Relaxed structures from a DFT study of N on O's site in a stack of amorphous Al2O3 between Mo(110) electrodes

They can include metastable forms and reference structures, such as a clean host or a free molecule. Learned potentials proposed many of the starting structures, and made any amorphous part.

A periodic cell (Al66Mo80NO98), relaxed in r2SCAN:
245
Lattice="10.3305 0 0 -0.961 10.8722 0 0.2817 -0.5914 27.2371" pbc="T T T"
Mo 1.258 0.709 0.025
Mo 8.742 4.175 0.025
Mo 0.826 6.128 0.047
Mo 8.54 6.841 0.05
Mo 3.19 8.178 0.004
Mo 5.469 10.547 0.048
Mo 8.937 1.405 0.057
Mo 3.641 2.791 0.07
Mo 6.104 4.947 0.098
Mo 7.025 8.624 2.122
Mo 1.767 9.947 2.146
Mo 7.778 0.479 2.19
Mo 5.101 1.159 2.185
Mo 2.485 1.799 2.157
Mo -0.135 2.487 2.194
Mo 7.521 3.153 2.205
Mo 4.885 3.87 2.171
Mo 2.263 4.512 2.18
Mo -0.352 5.153 2.182
Mo 7.302 5.922 2.2
Mo 4.63 6.579 2.201
Mo 1.998 7.208 2.173
Mo -0.631 7.904 2.193
Mo 4.375 9.313 2.151
Mo -0.862 10.629 2.197
Mo 3.921 0.121 4.399
Mo 1.301 0.752 4.421
Mo 8.97 1.454 4.427
Mo 6.327 2.152 4.407
Mo 3.681 2.817 4.423
Mo 1.058 3.464 4.388
Mo 8.736 4.177 4.417
Mo 6.084 4.856 4.421
Mo 3.452 5.526 4.405
Mo 0.813 6.204 4.399
Mo 8.483 6.903 4.371
Mo 5.834 7.597 4.406
Mo 3.199 8.273 4.41
Mo 0.579 8.923 4.413
Mo 8.243 9.62 4.423
Mo 5.602 10.309 4.403
Mo -0.13 2.475 6.633
Mo 7.569 3.175 6.648
Mo 2.271 4.532 6.638
Mo -0.363 5.162 6.569
Mo 7.274 5.863 6.608
Mo 4.668 6.605 6.603
Mo 2.003 7.219 6.645
Mo -0.617 7.906 6.625
Mo 7.032 8.633 6.623
Mo 4.387 9.285 6.638
Mo -0.872 10.638 6.623
Mo 7.783 0.455 6.658
Mo 5.139 1.117 6.653
Mo 2.506 1.817 6.694
Mo 4.911 3.837 6.685
Mo 1.759 9.929 6.665
Mo 8.534 6.841 8.63
Mo 3.39 5.452 8.719
Mo 5.781 7.555 8.73
Mo 3.909 0.054 8.795
Mo 9.17 1.451 8.791
Mo 3.19 8.115 8.845
Mo 0.521 8.967 8.776
Mo 1.356 0.704 8.902
Mo 6.293 2.102 8.885
Mo 3.665 2.746 8.95
Mo 0.957 3.591 8.864
Mo 8.788 4.215 8.85
Mo 5.986 4.918 8.877
Mo 0.69 6.258 8.937
Mo 5.667 10.391 8.916
Mo 8.248 9.586 8.953
O 7.187 3.685 9.977
O 2.605 4.203 10.23
O 9.805 3.037 10.275
O 1.358 7.652 10.39
O 4.4 7.718 10.708
O 1.188 0.992 10.978
Al 8.318 7.718 11.041
O 3.053 10.63 10.982
Al 7.847 0.54 11.068
Al 5.08 1.324 11.111
Al 4.458 9.473 11.142
Al 9.485 10.418 11.133
O 5.534 4.963 11.179
O 3.517 2.092 11.425
Al 6.947 3.988 11.744
Al 5.344 6.587 11.653
O 7.992 2.202 11.907
Al 2.622 3.496 11.866
Al 2.562 0.364 11.961
O 6.956 7.232 12.048
O 8.555 4.723 12.131
Al 0.829 8 12.075
O 0.509 9.696 12.078
Al 9.591 3.207 12.19
O 9.093 -0.112 12.29
O 9.542 7.298 12.363
O 0.987 3.645 12.539
O 5.889 1.04 12.725
O 4.104 9.374 12.901
O 6.295 3.526 13.37
O 3.297 4.074 13.406
Al 8.998 5.883 13.372
O 4.899 6.894 13.353
O 1.868 7.587 13.503
Al 7.392 2.096 13.63
N 3.025 0.457 13.687
Al 4.783 0.109 13.777
Al 6.615 7.386 13.816
Al 3.606 8.002 13.831
O 9.039 2.918 13.998
Al 7.941 10.37 14.001
Al 1.612 4.292 14.202
O 7.037 8.949 14.232
Al 4.815 3.76 14.332
O 0.158 5.572 14.257
O 7.653 6.131 14.517
O 7.767 0.72 14.701
O 10.451 -0.263 14.895
Al 1.938 -0.014 15.018
Al 1.188 6.797 15.035
O 1.011 3.132 15.316
O 5.219 5.182 15.342
O 2.422 5.578 15.338
O 4.42 10.452 15.325
O 4.718 2.399 15.389
O 3.784 7.885 15.583
Al 9.558 3.288 15.699
O 1.672 9.414 15.875
Al 3.936 6.16 16.036
Al 6.933 -0.058 16.13
O 7.896 3.859 16.241
Al 6.848 5.388 16.152
O 2.04 1.165 16.355
Al 9.896 -0.006 16.578
Al 3.72 1.675 16.593
O 0.48 7.101 16.647
Al 3.503 9.506 16.61
O 7.467 9.928 16.686
O 9.737 1.763 16.901
O 6.753 6.94 17.014
Al 1.347 2.719 17.127
O 6.823 1.255 17.332
O 0.19 4.184 17.256
Al 0.852 8.711 17.351
O 4.256 0.309 17.538
Al 6.961 2.991 17.613
Al 6.73 8.559 17.623
O 5.199 9.556 17.55
O -0.313 10.018 17.603
O 6.034 4.459 17.721
O 4.022 6.221 17.738
O 3.103 2.93 17.751
Al 0.404 5.762 17.905
O 2.607 8.697 18.078
Al 5.708 0.331 18.631
Al 9.476 1.934 18.688
O 8.241 3.179 18.921
Al 5.283 5.563 18.879
O 1.737 6.211 18.997
Al 3.244 7.229 18.981
O 0.797 2.365 19.105
O 9.348 0.283 19.22
O 9.531 5.976 19.176
O 0.366 8.455 19.184
O 5.534 2.169 19.272
Al 3.954 2.962 19.289
O 7.339 8.569 19.313
Al -0.577 9.957 19.437
Al 2.17 9.666 19.631
Al 8.373 4.791 19.677
O 4.921 7.19 19.761
O 3.979 4.624 19.866
O 3.727 10.316 19.94
O 1.857 -0.046 20.037
O 6.901 0.283 20.072
O 6.716 5.362 20.097
Al 0.797 7.055 20.296
Al 7.38 10.133 20.38
Al 1.551 1.628 20.516
Al 6.445 7.606 20.627
O 2.343 8.182 20.596
O 3.219 2.142 20.709
Al 6.498 1.886 20.886
O 9.022 9.834 21.16
O 9.096 4.591 21.343
Al 3.224 5.053 21.427
Al 4.724 10.089 21.377
O 8.094 2.035 21.513
O 6.265 9.165 21.47
O 5.642 3.317 21.641
O -0.352 7.472 21.626
O 1.909 6.153 21.687
Al 6.176 5.002 21.942
O 0.559 2.052 21.979
O 7.29 6.645 22.034
Al 9.335 2.993 22.107
O 5.391 0.866 22.166
O 4.609 5.871 22.159
Al 9.004 6.156 22.158
Al 4.189 2.441 22.255
Al 2.628 7.739 22.359
O 3.887 8.984 22.51
O 2.936 3.759 22.59
Al -0.475 9.077 22.578
O 1.363 -0.277 23.436
O 1.212 8.314 23.503
O 8.388 8.876 23.649
Al 0.664 1.324 23.662
O 9.256 3.491 23.799
O 6.16 4.742 23.793
O 8.95 6.151 23.904
O 4.368 2.187 24.032
Al 4.766 5.993 23.968
O 5.831 7.424 24.046
O 5.743 10.242 24.001
Al 5.481 0.721 24.064
O 9.282 0.944 24.072
O 3.31 7.149 24.083
Al 7.581 7.306 24.107
Al 4.602 8.79 24.199
Al 7.476 10.274 24.245
Al 2.373 3.934 24.28
O 1.166 5.29 24.468
O 6.708 1.97 24.722
O 1.471 2.483 24.727
Al 1.499 9.82 24.702
O 3.298 10.262 24.708
Al 5.467 3.427 24.863
O 3.895 4.67 24.923
Al 9.741 4.868 24.904
Al 1.654 7.021 24.869
Al 8.454 2.353 24.964
O 7.744 7.415 25.933
O 4.91 8.479 26.037
O 7.512 10.141 26.005
Mo 1.286 2.789 27.05
Mo 4.159 -0.378 27.081
Mo 3.76 4.98 27.12
Mo 0.864 8.367 27.147
Mo 6.566 1.692 27.163
Mo 6.094 7.036 27.193
Mo 8.598 8.923 27.216

A periodic cell (Al66Mo80NO98), relaxed in r2SCAN:
245
Lattice="10.3305 0 0 -0.961 10.8722 0 0.2817 -0.5914 27.2371" pbc="T T T"
Mo 1.255 0.712 0.021
Mo 8.739 4.177 0.024
Mo 0.822 6.131 0.042
Mo 8.541 6.84 0.048
Mo 3.188 8.18 -0.002
Mo 5.467 10.547 0.044
Mo 8.937 1.408 0.055
Mo 3.637 2.793 0.066
Mo 6.103 4.947 0.094
Mo 7.02 8.623 2.119
Mo 4.371 9.312 2.147
Mo 1.761 9.947 2.143
Mo 7.771 0.478 2.189
Mo 5.096 1.158 2.181
Mo 2.479 1.8 2.153
Mo -0.142 2.486 2.191
Mo 7.517 3.153 2.202
Mo 4.88 3.869 2.167
Mo 2.255 4.511 2.174
Mo -0.357 5.153 2.181
Mo 7.295 5.92 2.2
Mo 4.624 6.578 2.195
Mo 1.993 7.208 2.17
Mo -0.638 7.903 2.191
Mo -0.868 10.629 2.194
Mo 3.913 0.116 4.393
Mo 1.287 0.755 4.419
Mo 8.961 1.452 4.427
Mo 6.319 2.149 4.405
Mo 3.671 2.817 4.415
Mo 1.045 3.466 4.384
Mo 8.728 4.173 4.417
Mo 6.077 4.855 4.415
Mo 3.442 5.523 4.403
Mo 0.801 6.204 4.393
Mo 8.473 6.903 4.368
Mo 5.825 7.594 4.402
Mo 3.19 8.269 4.407
Mo 0.568 8.922 4.408
Mo 8.233 9.617 4.42
Mo 5.597 10.301 4.393
Mo 5.139 1.099 6.629
Mo 7.557 3.174 6.648
Mo 2.25 4.538 6.627
Mo -0.375 5.163 6.568
Mo 7.259 5.858 6.607
Mo 4.656 6.596 6.604
Mo 1.988 7.221 6.638
Mo -0.632 7.905 6.623
Mo 7.02 8.629 6.619
Mo 4.38 9.276 6.631
Mo 9.444 10.639 6.623
Mo 7.777 0.451 6.662
Mo 2.484 1.812 6.674
Mo -0.148 2.474 6.65
Mo 4.897 3.826 6.686
Mo 1.743 9.931 6.655
Mo 8.512 6.834 8.63
Mo 3.37 5.453 8.722
Mo 5.771 7.545 8.735
Mo 3.879 0.055 8.775
Mo 9.135 1.416 8.81
Mo 3.689 2.76 8.836
Mo 3.171 8.101 8.827
Mo 0.496 8.969 8.769
Mo 1.331 0.707 8.912
Mo 6.287 2.085 8.892
Mo 0.962 3.609 8.862
Mo 8.777 4.214 8.851
Mo 5.985 4.901 8.888
Mo 0.678 6.26 8.931
Mo 8.226 9.582 8.949
Mo 5.66 10.386 8.927
O 7.188 3.652 9.992
O 2.673 4.117 10.214
O 9.808 3.057 10.279
O 1.322 7.678 10.392
O 4.374 7.662 10.683
O 1.149 0.999 10.991
Al 4.949 1.295 11.011
Al 8.297 7.713 11.042
O 2.957 10.575 10.951
Al 4.388 9.434 11.092
Al 9.407 10.448 11.148
O 5.542 4.923 11.215
Al 7.58 0.572 11.303
O 3.484 2.023 11.633
Al 5.339 6.561 11.647
Al 6.954 3.942 11.763
Al 2.662 3.503 11.881
Al 2.523 0.363 11.999
O 8.028 2.248 12.004
O 8.546 4.738 12.146
O 6.932 7.249 12.051
Al 0.794 8.029 12.077
O 0.424 9.717 12.113
Al 9.64 3.263 12.156
O 9.001 -0.126 12.301
O 9.521 7.301 12.37
O 5.964 0.83 12.48
O 1.022 3.706 12.535
O 4.1 9.301 12.855
O 4.887 6.854 13.35
O 6.308 3.46 13.409
O 3.323 4.117 13.418
Al 8.995 5.893 13.389
O 1.841 7.596 13.496
Al 4.844 0.038 13.7
N 3.076 0.352 13.708
Al 7.595 2.265 13.789
Al 6.59 7.393 13.816
Al 3.588 7.959 13.812
O 9.175 3.028 14.043
Al 7.935 10.359 14.016
Al 1.641 4.336 14.21
Al 4.821 3.762 14.35
O 0.148 5.591 14.295
O 6.993 8.96 14.262
O 7.64 6.141 14.519
O 7.795 0.768 14.7
O 10.461 -0.269 14.886
Al 1.962 -0.063 15.021
Al 1.172 6.839 15.05
O 2.429 5.636 15.332
O 4.462 10.451 15.284
O 4.724 2.406 15.401
O 1.099 3.174 15.355
O 5.23 5.185 15.352
O 3.822 7.898 15.565
Al 9.642 3.376 15.76
O 1.672 9.358 15.875
Al 3.953 6.178 16.034
Al 6.951 -0.05 16.12
O 7.906 3.847 16.22
Al 6.857 5.395 16.158
O 2.044 1.131 16.351
Al 9.932 0.012 16.576
Al 3.725 1.654 16.573
Al 3.532 9.498 16.586
O 0.463 7.101 16.669
O 7.495 9.953 16.677
O 9.783 1.783 16.905
O 6.777 6.945 17.024
Al 1.375 2.698 17.145
O 6.843 1.257 17.324
O 0.193 4.194 17.271
Al 0.864 8.701 17.371
O 4.281 0.292 17.508
O 5.224 9.559 17.531
Al 6.968 2.989 17.616
Al 6.76 8.572 17.613
O -0.299 10.012 17.609
O 6.057 4.468 17.715
O 4.036 6.226 17.736
O 3.119 2.902 17.752
Al 0.409 5.773 17.923
O 2.627 8.697 18.077
Al 5.725 0.329 18.617
Al 9.495 1.941 18.692
O 8.259 3.185 18.91
Al 5.3 5.566 18.877
O 1.751 6.213 19.003
Al 3.261 7.232 18.984
O 0.818 2.373 19.107
O 9.369 0.293 19.221
O 9.54 5.979 19.192
O 0.384 8.456 19.197
O 5.554 2.175 19.255
Al 3.971 2.959 19.288
O 7.356 8.584 19.308
Al -0.563 9.959 19.443
Al 2.186 9.665 19.63
Al 8.382 4.789 19.683
O 4.94 7.193 19.759
O 3.988 4.624 19.858
O 3.742 10.322 19.93
O 1.874 -0.043 20.035
O 6.915 0.289 20.058
O 6.723 5.345 20.091
Al 0.816 7.056 20.31
Al 7.395 10.147 20.379
Al 1.567 1.629 20.52
Al 6.46 7.622 20.623
O 2.365 8.183 20.596
O 3.237 2.14 20.706
Al 6.51 1.887 20.88
O 9.036 9.839 21.16
O 9.104 4.592 21.347
Al 3.233 5.054 21.421
Al 4.735 10.094 21.373
O 8.11 2.036 21.497
O 6.28 9.179 21.467
O 5.652 3.317 21.632
O -0.342 7.475 21.631
O 1.919 6.155 21.685
Al 6.183 5.005 21.934
O 0.57 2.054 21.978
O 7.296 6.649 22.015
Al 9.344 2.993 22.11
O 5.407 0.869 22.16
O 4.616 5.873 22.152
Al 9.007 6.16 22.155
Al 4.201 2.444 22.253
Al 2.643 7.741 22.362
O 3.901 8.987 22.506
O 2.944 3.76 22.584
Al -0.462 9.08 22.582
O 1.373 -0.274 23.435
O 1.224 8.318 23.5
O 8.397 8.878 23.649
Al 0.673 1.326 23.663
O 9.261 3.492 23.8
O 6.166 4.742 23.784
O 8.948 6.152 23.9
O 4.376 2.186 24.026
Al 4.775 5.993 23.963
O 5.841 7.425 24.038
O 5.752 10.244 23.998
Al 5.49 0.721 24.062
O 9.289 0.947 24.067
O 3.319 7.15 24.077
Al 7.59 7.312 24.114
Al 4.611 8.793 24.198
Al 7.484 10.277 24.244
Al 2.377 3.94 24.274
O 1.168 5.296 24.459
O 6.715 1.971 24.716
O 1.477 2.489 24.723
Al 1.508 9.823 24.704
O 3.308 10.262 24.703
Al 5.474 3.428 24.859
O 3.901 4.671 24.916
Al 9.745 4.872 24.904
Al 1.663 7.023 24.869
Al 8.46 2.354 24.966
O 7.747 7.418 25.934
O 4.915 8.474 26.032
O 7.514 10.143 26.003
Mo 1.283 2.793 27.046
Mo 4.156 -0.377 27.081
Mo 3.757 4.981 27.116
Mo 0.864 8.372 27.143
Mo 6.565 1.692 27.162
Mo 6.092 7.034 27.192
Mo 8.596 8.926 27.217

A periodic cell (Al66Mo80NO98), relaxed in r2SCAN:
245
Lattice="10.3305 0 0 -0.961 10.8722 0 0.2817 -0.5914 27.2371" pbc="T T T"
Mo 1.253 0.721 0.026
Mo 8.738 4.185 0.034
Mo 0.822 6.142 0.045
Mo 3.19 8.194 0
Mo 5.46 10.548 0.044
Mo 8.934 1.411 0.06
Mo 3.634 2.804 0.07
Mo 6.099 4.953 0.093
Mo 8.541 6.848 0.053
Mo 7.021 8.633 2.122
Mo 1.762 9.959 2.147
Mo 7.771 0.488 2.191
Mo 5.096 1.17 2.184
Mo 2.479 1.811 2.159
Mo -0.14 2.496 2.197
Mo 7.517 3.164 2.205
Mo 4.88 3.88 2.171
Mo 2.256 4.522 2.178
Mo -0.356 5.163 2.186
Mo 7.295 5.93 2.204
Mo 4.624 6.589 2.197
Mo 1.994 7.22 2.173
Mo -0.636 7.914 2.194
Mo 4.372 9.323 2.15
Mo -0.866 10.639 2.196
Mo 3.916 0.128 4.397
Mo 1.29 0.772 4.427
Mo 8.963 1.466 4.431
Mo 6.322 2.163 4.41
Mo 3.674 2.831 4.42
Mo 1.048 3.48 4.391
Mo 8.731 4.187 4.423
Mo 6.081 4.869 4.419
Mo 3.444 5.537 4.409
Mo 0.805 6.217 4.396
Mo 8.476 6.917 4.371
Mo 5.827 7.607 4.407
Mo 3.194 8.282 4.412
Mo 0.572 8.936 4.413
Mo 8.236 9.632 4.423
Mo 5.599 10.314 4.395
Mo 5.148 1.113 6.631
Mo 2.257 4.553 6.636
Mo -0.369 5.18 6.572
Mo 7.265 5.877 6.611
Mo 4.659 6.61 6.616
Mo 1.996 7.238 6.644
Mo -0.627 7.924 6.62
Mo 7.023 8.644 6.619
Mo 4.387 9.292 6.636
Mo -0.883 10.657 6.626
Mo 7.783 0.473 6.668
Mo 2.488 1.825 6.677
Mo -0.14 2.492 6.663
Mo 7.562 3.192 6.658
Mo 4.904 3.843 6.69
Mo 1.752 9.951 6.663
Mo 8.512 6.852 8.627
Mo 3.374 5.454 8.744
Mo 5.779 7.564 8.745
Mo 3.893 0.081 8.801
Mo 9.145 1.433 8.817
Mo 3.726 2.775 8.823
Mo 3.17 8.118 8.832
Mo 0.496 8.993 8.771
Mo 1.351 0.725 8.928
Mo 6.287 2.098 8.922
Mo 0.98 3.64 8.882
Mo 8.788 4.233 8.86
Mo 5.996 4.92 8.897
Mo 0.69 6.267 8.909
Mo 8.238 9.601 8.941
Mo 5.67 10.401 8.92
O 7.201 3.674 10.001
O 2.718 4.059 10.238
O 9.825 3.086 10.292
O 1.329 7.72 10.35
O 4.376 7.682 10.679
O 1.192 1.015 11.018
Al 8.287 7.745 11.035
O 2.974 10.601 10.978
Al 4.91 1.357 11.062
Al 4.416 9.462 11.084
Al 9.421 10.482 11.143
O 5.553 4.954 11.207
Al 7.566 0.634 11.301
Al 5.334 6.584 11.657
O 3.477 2.013 11.84
Al 6.963 3.981 11.77
Al 2.653 3.519 11.938
O 8.039 2.296 12.019
O 6.918 7.299 12.045
Al 0.806 8.037 12.047
Al 2.546 0.345 12.062
O 0.411 9.727 12.126
Al 9.651 3.322 12.166
O 8.547 4.786 12.155
O 8.989 -0.096 12.266
O 9.516 7.335 12.342
O 5.984 0.859 12.49
O 1.014 3.796 12.558
O 4.22 9.302 12.851
O 6.309 3.505 13.418
Al 9 5.947 13.398
O 4.895 6.852 13.366
O 1.897 7.571 13.376
O 3.307 4.206 13.451
Al 4.923 0.011 13.723
N 3.137 0.154 13.768
Al 7.61 2.327 13.799
Al 6.584 7.429 13.811
Al 3.586 7.972 13.77
Al 7.92 10.389 13.974
O 9.193 3.085 14.053
Al 1.622 4.492 14.246
Al 4.804 3.785 14.348
O 0.143 5.718 14.322
O 6.999 8.991 14.269
O 7.621 6.168 14.512
O 7.823 0.819 14.686
O 10.422 -0.245 14.835
Al 1.906 -0.262 14.961
Al 1.116 7.076 15.104
O 4.703 2.372 15.331
O 2.384 5.797 15.348
O 4.566 10.44 15.311
O 1.144 3.231 15.358
O 5.209 5.196 15.374
O 3.835 7.972 15.547
O 1.202 8.921 15.626
Al 9.666 3.402 15.766
Al 3.936 6.229 16.019
Al 7.04 0.006 16.111
Al 6.857 5.413 16.149
O 7.917 3.858 16.221
O 2.023 0.995 16.276
Al 9.987 0.004 16.549
Al 3.702 1.567 16.472
Al 3.762 9.457 16.659
O 7.532 9.97 16.687
O 0.335 6.957 16.777
O 9.819 1.763 16.893
O 6.815 6.954 17.034
Al 1.373 2.627 17.107
O 6.861 1.273 17.33
O 0.18 4.107 17.322
O 4.313 0.241 17.443
Al 0.746 8.573 17.378
Al 6.984 3.008 17.615
Al 6.837 8.574 17.632
O 5.296 9.541 17.613
O -0.291 9.986 17.622
O 3.111 2.795 17.7
O 6.054 4.469 17.706
O 4.057 6.269 17.722
Al 0.429 5.674 17.974
O 2.575 8.697 17.974
Al 5.73 0.346 18.617
Al 9.512 1.935 18.683
O 8.263 3.169 18.922
Al 5.298 5.561 18.872
O 1.78 6.181 19.011
Al 3.253 7.239 18.979
O 0.832 2.338 19.118
O 9.368 0.292 19.235
O 5.533 2.157 19.248
O 0.373 8.431 19.22
Al 3.944 2.928 19.25
O 9.611 5.912 19.3
O 7.406 8.582 19.331
Al -0.576 9.942 19.458
Al 2.159 9.643 19.581
Al 8.384 4.759 19.724
O 3.976 4.598 19.822
O 4.952 7.186 19.757
O 3.72 10.309 19.887
O 1.868 -0.067 20.042
O 6.901 0.284 20.053
O 6.722 5.316 20.085
Al 0.793 7.003 20.306
Al 7.395 10.164 20.401
Al 1.56 1.603 20.538
O 2.395 8.157 20.542
Al 6.464 7.63 20.625
O 3.229 2.127 20.696
Al 6.5 1.876 20.883
O 9.034 9.841 21.181
Al 4.71 10.088 21.344
O 9.047 4.556 21.401
Al 3.227 5.043 21.393
O 8.098 1.987 21.521
O 6.264 9.186 21.459
O 5.65 3.308 21.625
O -0.344 7.462 21.643
O 1.915 6.149 21.677
Al 6.183 4.997 21.924
O 0.562 2.04 21.993
O 7.288 6.648 22
O 5.388 0.858 22.143
Al 9.322 2.957 22.142
O 4.609 5.859 22.132
Al 4.192 2.44 22.241
Al 8.993 6.153 22.164
Al 2.641 7.735 22.337
O 3.889 8.987 22.488
O 2.937 3.756 22.567
Al -0.461 9.069 22.593
O 1.371 -0.278 23.45
O 1.226 8.317 23.485
Al 0.674 1.321 23.682
O 8.393 8.875 23.655
O 9.257 3.481 23.826
O 6.158 4.737 23.774
Al 4.769 5.988 23.946
O 8.93 6.146 23.908
O 4.374 2.184 24.013
O 5.836 7.42 24.026
O 5.749 10.241 23.991
Al 5.485 0.717 24.051
O 9.287 0.945 24.077
O 3.317 7.148 24.059
Al 7.584 7.315 24.127
Al 4.606 8.79 24.186
Al 7.479 10.277 24.246
Al 2.371 3.944 24.258
O 1.161 5.298 24.448
O 6.708 1.967 24.715
O 1.48 2.494 24.727
Al 1.512 9.815 24.707
O 3.308 10.258 24.696
Al 5.466 3.426 24.854
O 3.893 4.671 24.907
Al 9.741 4.873 24.911
Al 1.666 7.023 24.861
Al 8.451 2.346 24.986
O 7.743 7.425 25.941
O 4.919 8.471 26.025
O 7.507 10.146 26.006
Mo 4.15 -0.366 27.086
Mo 1.281 2.803 27.051
Mo 3.755 4.987 27.115
Mo 0.867 8.379 27.14
Mo 6.56 1.696 27.166
Mo 6.091 7.038 27.195
Mo 8.596 8.934 27.22
